Relaxed crystal structures

ScZrTe3 (R3m), relaxed in r2SCAN:
{"group": "R3m", "cell": {"a": 4.092, "c": 31.626}, "sites": [["Sc", "3a", 0, 0, 0.6058], ["Zr", "3a", 0, 0, 0.723], ["Te", "3a", 0, 0, -0.001], ["Te", "3a", 0, 0, 0.4435], ["Te", "3a", 0, 0, 0.2237]]}

Ba3ScGe (P4/nmm), relaxed in r2SCAN:
{"group": "P4/nmm", "origin": 2, "cell": {"a": 4.859, "c": 18.322}, "sites": [["Sc", "2a", 0.75, 0.25, 0], ["Ge", "2c", 0.25, 0.25, 0.0772], ["Ba", "2c", 0.25, 0.25, 0.8513], ["Ba", "2c", 0.25, 0.25, 0.2754], ["Ba", "2c", 0.25, 0.25, 0.5756]]}

ScTiCu3 (I4mm), relaxed in r2SCAN:
{"group": "I4mm", "cell": {"a": 3.157, "c": 14.726}, "sites": [["Sc", "2a", 0, 0, 0.6132], ["Ti", "2a", 0, 0, 0.4006], ["Cu", "2a", 0, 0, -0.0023], ["Cu", "2a", 0, 0, 0.222], ["Cu", "2a", 0, 0, 0.8037]]}

ScNbTe3 (R3m), relaxed in PBEsol:
{"group": "R3m", "cell": {"a": 3.81, "c": 31.261}, "sites": [["Sc", "3a", 0, 0, 0.6021], ["Nb", "3a", 0, 0, 0.7208], ["Te", "3a", 0, 0, -0.0024], ["Te", "3a", 0, 0, 0.4439], ["Te", "3a", 0, 0, 0.2143]]}

ScHfTe3 (Imm2), relaxed in r2SCAN:
{"group": "Imm2", "cell": {"a": 4.029, "b": 5.797, "c": 12.408}, "sites": [["Sc", "2a", 0, 0, 0.3333], ["Hf", "2a", 0, 0, 0.6659], ["Te", "2b", 0, 0.5, 0.0016], ["Te", "2b", 0, 0.5, 0.3352], ["Te", "2b", 0, 0.5, 0.6621]]}

ScZrTe3 (Imm2), relaxed in r2SCAN:
{"group": "Imm2", "cell": {"a": 4.041, "b": 5.826, "c": 12.463}, "sites": [["Sc", "2a", 0, 0, 0.3333], ["Zr", "2a", 0, 0, 0.6666], ["Te", "2b", 0, 0.5, -0.0001], ["Te", "2b", 0, 0.5, 0.3377], ["Te", "2b", 0, 0.5, 0.6631]]}

ScHfTe3 (P3m1), relaxed in r2SCAN:
{"group": "P3m1", "cell": {"a": 4.068, "c": 10.581}, "sites": [["Sc", "1c", "2/3", "1/3", 0.822], ["Hf", "1b", "1/3", "2/3", 0.1705], ["Te", "1a", 0, 0, 0.0015], ["Te", "1c", "2/3", "1/3", 0.3277], ["Te", "1b", "1/3", "2/3", 0.6728]]}

ScHfTe3 (R-3), relaxed in r2SCAN:
{"group": "R-3", "cell": {"a": 7.056, "c": 20.434}, "sites": [["Sc", "3a", 0, 0, 0], ["Sc", "3b", 0, 0, 0.5], ["Hf", "6c", 0, 0, 0.3363], ["Te", "18f", 0.3296, 0.003, 0.2492]]}
